Relaxed structures from a DFT study of the reaction NMe2* + H* → HNMe2 (ligand's removal by adsorbed hydrogen; following HNMe2 → NMe2* + H*) on bare Ir(111)

They can include metastable forms and reference structures, such as a clean host or a free molecule. Learned potentials proposed many of the starting structures, and made any amorphous part.

A slab (C2H7Ir64N), relaxed in r2SCAN+rVV10 with the first 32 atoms held:
74
Lattice="10.8437 0 0 -5.4218 9.3909 0 0 0 22.5" pbc="T T F"
Ir 0 1.565 6
Ir 2.711 1.565 6
Ir 5.422 1.565 6
Ir 8.133 1.565 6
Ir -1.355 3.913 6
Ir 1.355 3.913 6
Ir 4.066 3.913 6
Ir 6.777 3.913 6
Ir -2.711 6.261 6
Ir 0 6.261 6
Ir 2.711 6.261 6
Ir 5.422 6.261 6
Ir -4.066 8.608 6
Ir -1.355 8.608 6
Ir 1.355 8.608 6
Ir 4.066 8.608 6
Ir 1.355 0.783 8.213
Ir 4.066 0.783 8.213
Ir 6.777 0.783 8.213
Ir 9.488 0.783 8.213
Ir 0 3.13 8.213
Ir 2.711 3.13 8.213
Ir 5.422 3.13 8.213
Ir 8.133 3.13 8.213
Ir -1.356 5.478 8.213
Ir 1.355 5.478 8.213
Ir 4.066 5.478 8.213
Ir 6.777 5.478 8.213
Ir -2.711 7.826 8.213
Ir 0 7.826 8.213
Ir 2.711 7.826 8.213
Ir 5.422 7.826 8.213
Ir -0.001 0.005 10.389
Ir 2.706 0 10.385
Ir 5.417 0 10.387
Ir 8.13 0.002 10.387
Ir -1.354 2.358 10.391
Ir 1.356 2.364 10.411
Ir 4.059 2.352 10.385
Ir 6.775 2.351 10.387
Ir -2.706 4.699 10.389
Ir 0.025 4.681 10.436
Ir 2.697 4.687 10.412
Ir 5.42 4.699 10.385
Ir -4.059 7.039 10.386
Ir -1.355 7.036 10.389
Ir 1.347 7.037 10.39
Ir 4.062 7.042 10.389
Ir -0.015 1.544 12.559
Ir 2.734 1.549 12.56
Ir 5.427 1.562 12.565
Ir 8.126 1.561 12.565
Ir -1.381 3.873 12.585
Ir 4.092 3.901 12.559
Ir 6.761 3.908 12.567
Ir -2.744 6.281 12.592
Ir 0.023 6.302 12.584
Ir 2.723 6.286 12.558
Ir 5.421 6.262 12.565
Ir -4.069 8.609 12.565
Ir -1.359 8.624 12.567
Ir 1.356 8.616 12.566
Ir 4.068 8.608 12.565
Ir 1.368 3.906 12.775
H -1.361 5.484 13.589
N 1.409 3.884 14.705
H 0.16 2.22 14.989
H 2.222 5.798 14.988
C 0.992 2.737 15.479
C 2.196 4.818 15.476
H 1.819 2.016 15.578
H 3.235 4.465 15.568
H 0.681 3.052 16.48
H 1.773 4.926 16.481

A slab (C2H7Ir64N), relaxed in r2SCAN+rVV10 with the first 32 atoms held:
74
Lattice="10.8437 0 0 -5.4218 9.3909 0 0 0 22.5" pbc="T T F"
Ir 0 1.565 6
Ir 2.711 1.565 6
Ir 5.422 1.565 6
Ir 8.133 1.565 6
Ir -1.355 3.913 6
Ir 1.355 3.913 6
Ir 4.066 3.913 6
Ir 6.777 3.913 6
Ir -2.711 6.261 6
Ir 0 6.261 6
Ir 2.711 6.261 6
Ir 5.422 6.261 6
Ir -4.066 8.608 6
Ir -1.355 8.608 6
Ir 1.355 8.608 6
Ir 4.066 8.608 6
Ir 1.355 0.783 8.213
Ir 4.066 0.783 8.213
Ir 6.777 0.783 8.213
Ir 9.488 0.783 8.213
Ir 0 3.13 8.213
Ir 2.711 3.13 8.213
Ir 5.422 3.13 8.213
Ir 8.133 3.13 8.213
Ir -1.356 5.478 8.213
Ir 1.355 5.478 8.213
Ir 4.066 5.478 8.213
Ir 6.777 5.478 8.213
Ir -2.711 7.826 8.213
Ir 0 7.826 8.213
Ir 2.711 7.826 8.213
Ir 5.422 7.826 8.213
Ir -0.001 0.006 10.389
Ir 2.706 0.001 10.386
Ir 5.417 0 10.386
Ir 8.129 0.002 10.387
Ir -1.354 2.359 10.392
Ir 1.357 2.362 10.406
Ir 4.059 2.352 10.387
Ir 6.774 2.351 10.386
Ir -2.705 4.699 10.387
Ir 0.028 4.678 10.444
Ir 2.698 4.687 10.407
Ir 5.418 4.7 10.386
Ir -4.06 7.04 10.386
Ir -1.355 7.035 10.387
Ir 1.347 7.037 10.392
Ir 4.061 7.041 10.389
Ir -0.012 1.542 12.557
Ir 2.727 1.555 12.56
Ir 5.427 1.563 12.564
Ir 8.126 1.562 12.565
Ir -1.388 3.875 12.587
Ir 4.083 3.905 12.56
Ir 6.757 3.907 12.567
Ir -2.747 6.282 12.59
Ir 0.017 6.306 12.586
Ir 2.726 6.284 12.557
Ir 5.422 6.263 12.565
Ir -4.069 8.608 12.565
Ir -1.36 8.629 12.566
Ir 1.355 8.616 12.566
Ir 4.067 8.608 12.565
Ir 1.349 3.918 12.778
H -1.358 5.48 13.593
N 1.366 3.91 14.709
H 0.541 1.997 14.976
H 2.596 5.59 14.978
C 0.61 2.96 15.494
C 1.791 5.05 15.488
H 0.958 5.755 15.633
H -0.416 3.323 15.66
H 1.091 2.811 16.466
H 2.145 4.722 16.471

A slab (C2H7Ir64N), relaxed in r2SCAN+rVV10 with the first 32 atoms held:
74
Lattice="10.8437 0 0 -5.4218 9.3909 0 0 0 22.5" pbc="T T F"
Ir 0 1.565 6
Ir 2.711 1.565 6
Ir 5.422 1.565 6
Ir 8.133 1.565 6
Ir -1.355 3.913 6
Ir 1.355 3.913 6
Ir 4.066 3.913 6
Ir 6.777 3.913 6
Ir -2.711 6.261 6
Ir 0 6.261 6
Ir 2.711 6.261 6
Ir 5.422 6.261 6
Ir -4.066 8.608 6
Ir -1.355 8.608 6
Ir 1.355 8.608 6
Ir 4.066 8.608 6
Ir 1.355 0.783 8.213
Ir 4.066 0.783 8.213
Ir 6.777 0.783 8.213
Ir 9.488 0.783 8.213
Ir 0 3.13 8.213
Ir 2.711 3.13 8.213
Ir 5.422 3.13 8.213
Ir 8.133 3.13 8.213
Ir -1.356 5.478 8.213
Ir 1.355 5.478 8.213
Ir 4.066 5.478 8.213
Ir 6.777 5.478 8.213
Ir -2.711 7.826 8.213
Ir 0 7.826 8.213
Ir 2.711 7.826 8.213
Ir 5.422 7.826 8.213
Ir 0.001 0.008 10.385
Ir 2.705 0.004 10.384
Ir 5.417 -0.001 10.387
Ir 8.131 0 10.386
Ir 6.774 2.349 10.387
Ir -1.355 2.358 10.391
Ir 1.354 2.386 10.434
Ir 4.059 2.351 10.387
Ir -2.706 4.698 10.39
Ir 0.017 4.689 10.426
Ir 2.702 4.697 10.402
Ir 5.418 4.697 10.387
Ir -4.061 7.043 10.385
Ir -1.357 7.037 10.391
Ir 1.347 7.036 10.389
Ir 4.065 7.042 10.386
Ir -0.019 1.533 12.559
Ir 2.73 1.544 12.563
Ir 5.427 1.559 12.567
Ir 8.126 1.559 12.564
Ir -1.384 3.876 12.581
Ir 4.089 3.907 12.554
Ir 6.761 3.905 12.567
Ir -2.747 6.28 12.592
Ir 0.028 6.295 12.589
Ir 2.715 6.282 12.558
Ir 5.42 6.261 12.564
Ir -4.069 8.604 12.563
Ir -1.356 8.621 12.567
Ir 1.356 8.614 12.565
Ir 4.066 8.601 12.565
Ir 1.362 3.875 12.79
H -1.356 5.491 13.586
N 1.387 3.849 14.719
H 3.336 4.594 14.967
H -0.668 3.586 15.059
H 0.334 2.197 15.481
C 0.295 3.298 15.49
C 2.593 4.001 15.505
H 3.032 3.016 15.73
H 0.352 3.643 16.527
H 2.359 4.496 16.454

A slab (C2H7Ir64N), relaxed in r2SCAN+rVV10 with the first 32 atoms held:
74
Lattice="10.8437 0 0 -5.4218 9.3909 0 0 0 22.5" pbc="T T F"
Ir 0 1.565 6
Ir 2.711 1.565 6
Ir 5.422 1.565 6
Ir 8.133 1.565 6
Ir -1.356 3.913 6
Ir 1.356 3.913 6
Ir 4.066 3.913 6
Ir 6.777 3.913 6
Ir -2.711 6.261 6
Ir 0 6.261 6
Ir 2.711 6.261 6
Ir 5.422 6.261 6
Ir -4.066 8.608 6
Ir -1.356 8.608 6
Ir 1.356 8.608 6
Ir 4.066 8.608 6
Ir 1.356 0.783 8.214
Ir 4.066 0.783 8.214
Ir 6.777 0.783 8.214
Ir 9.488 0.783 8.214
Ir 0 3.13 8.214
Ir 2.711 3.13 8.214
Ir 5.422 3.13 8.214
Ir 8.133 3.13 8.214
Ir -1.356 5.478 8.214
Ir 1.356 5.478 8.214
Ir 4.066 5.478 8.214
Ir 6.777 5.478 8.214
Ir -2.711 7.826 8.214
Ir 0 7.826 8.214
Ir 2.711 7.826 8.214
Ir 5.422 7.826 8.214
Ir 0.008 0.009 10.383
Ir 2.717 0.009 10.399
Ir 5.418 0 10.391
Ir -1.354 2.347 10.386
Ir 6.77 2.347 10.387
Ir 1.357 2.379 10.436
Ir 4.059 2.352 10.396
Ir -2.714 4.7 10.385
Ir 0.006 4.696 10.391
Ir 2.704 4.692 10.397
Ir 5.414 4.696 10.385
Ir -1.333 7.031 10.426
Ir 1.347 7.039 10.393
Ir 4.06 7.043 10.383
Ir -4.058 7.05 10.382
Ir 2.708 9.389 10.385
Ir -1.414 3.877 12.533
Ir 2.769 6.306 12.533
Ir -0.018 1.544 12.567
Ir 2.714 1.534 12.598
Ir 8.125 1.547 12.564
Ir 5.436 1.555 12.571
Ir 4.106 3.922 12.59
Ir 6.762 3.914 12.561
Ir -2.722 6.267 12.563
Ir 5.438 6.266 12.561
Ir -4.067 8.605 12.565
Ir -1.345 8.604 12.573
Ir 1.355 8.619 12.565
Ir 4.08 8.617 12.562
Ir 1.296 3.945 12.736
Ir -0.007 6.234 12.684
H 2.703 3.141 13.625
N 0.645 5.143 14.37
H -1.198 4.105 14.71
H 2.507 6.166 14.66
C 1.672 5.733 15.238
C -0.372 4.574 15.267
H 1.235 6.54 15.834
H 0.084 3.804 15.898
H 2.094 4.962 15.892
H -0.8 5.367 15.888
